Relaxed crystal structures

CdBr2 (R-3m), relaxed in HSE06+D3:
{"group": "R-3m", "cell": {"a": 3.971, "c": 36.996}, "sites": [["Cd", "3a", 0, 0, 0], ["Cd", "3b", 0, 0, 0.5], ["Br", "6c", 0, 0, 0.1246], ["Br", "6c", 0, 0, 0.2913]]}

CdCl2 (R-3m), relaxed in HSE06+D3:
{"group": "R-3m", "cell": {"a": 3.834, "c": 17.233}, "sites": [["Cd", "3a", 0, 0, 0], ["Cl", "6c", 0, 0, 0.2509]]}

CdAlCl4 (P-1), relaxed in HSE06+D3:
{"group": "P-1", "cell": {"a": 6.427, "b": 6.433, "c": 9.245, "alpha": 82.9, "beta": 103.43, "gamma": 120.34}, "sites": [["Cd", "2i", 0.0542, 0.0094, 0.1449], ["Al", "2i", 0.7499, 0.3341, 0.2422], ["Cl", "2i", 0.6674, 0.3332, 0.0079], ["Cl", "2i", 0.7963, 0.0296, 0.3287], ["Cl", "2i", 0.0862, 0.6564, 0.3246], ["Cl", "2i", 0.4593, 0.3163, 0.3314]]}

CdAlI4 (P-1), relaxed in HSE06+D3:
{"group": "P-1", "cell": {"a": 7.146, "b": 7.141, "c": 10.319, "alpha": 83.19, "beta": 103.54, "gamma": 120.1}, "sites": [["Cd", "2i", 0.0453, 0.0022, 0.1327], ["Al", "2i", 0.7463, 0.3335, 0.2348], ["I", "2i", 0.6619, 0.3343, 0.988], ["I", "2i", 0.7895, 0.0066, 0.3264], ["I", "2i", 0.105, 0.6719, 0.3266], ["I", "2i", 0.4408, 0.3206, 0.3298]]}

Cs3Cd2Cl7 (I4/mmm), relaxed in HSE06+D3:
{"group": "I4/mmm", "cell": {"a": 5.22, "c": 27.098}, "sites": [["Cs", "2b", 0, 0, 0.5], ["Cs", "4e", 0, 0, 0.3181], ["Cd", "4e", 0, 0, 0.0973], ["Cl", "2a", 0, 0, 0], ["Cl", "8g", 0, 0.5, 0.0937], ["Cl", "4e", 0, 0, 0.1922]]}

CsCdBr3 (P63/mmc), relaxed in HSE06+D3:
{"group": "P6_3/mmc", "cell": {"a": 7.62, "c": 6.641}, "sites": [["Cs", "2d", "1/3", "2/3", 0.75], ["Cd", "2a", 0, 0, 0], ["Br", "6h", 0.1675, 0.335, 0.25]]}

SrCdI3 (R-3), relaxed in HSE06+D3:
{"group": "R-3", "cell": {"a": 7.903, "c": 21.984}, "sites": [["Sr", "6c", 0, 0, 0.164], ["Cd", "6c", 0, 0, 0.4402], ["I", "18f", 0.3404, 0.0349, 0.0721]]}

BaCdI4 (P4/nbm), relaxed in HSE06+D3:
{"group": "P4/nbm", "origin": 1, "cell": {"a": 8.254, "c": 7.092}, "sites": [["Ba", "2a", 0, 0, 0], ["Cd", "2c", 0, 0.5, 0], ["I", "8m", 0.1798, 0.6798, 0.2588]]}

CdAlBr3Cl (P-1), relaxed in HSE06+D3:
{"group": "P-1", "cell": {"a": 6.658, "b": 6.661, "c": 9.584, "alpha": 83.19, "beta": 103.56, "gamma": 120.14}, "sites": [["Cd", "2i", 0.0486, 0.0033, 0.1406], ["Al", "2i", 0.7456, 0.3328, 0.233], ["Cl", "2i", 0.6664, 0.3316, 0.0074], ["Br", "2i", 0.7829, 0.0124, 0.3257], ["Br", "2i", 0.1001, 0.6599, 0.322], ["Br", "2i", 0.4525, 0.3281, 0.3272]]}

BaCdI4 (C2/c), relaxed in HSE06+D3:
{"group": "C2/c", "cell": {"a": 14.326, "b": 8.228, "c": 8.316, "beta": 104.45}, "sites": [["Ba", "4e", 0, 0.2497, 0.25], ["Cd", "4e", 0, 0.7503, 0.25], ["I", "8f", 0.1313, 0.9288, 0.4891], ["I", "8f", 0.1318, 0.5714, 0.1246]]}

CdAlCl4 (P-1), relaxed in r2SCAN:
{"group": "P-1", "cell": {"a": 6.613, "b": 6.624, "c": 9.551, "alpha": 82.65, "beta": 103.97, "gamma": 120.22}, "sites": [["Cd", "2i", 0.0516, 0.0033, 0.1409], ["Al", "2i", 0.7486, 0.3316, 0.2349], ["Cl", "2i", 0.6678, 0.3332, 0.0069], ["Cl", "2i", 0.8177, 0.0479, 0.3203], ["Cl", "2i", 0.0632, 0.6542, 0.3188], ["Cl", "2i", 0.4568, 0.2905, 0.3227]]}
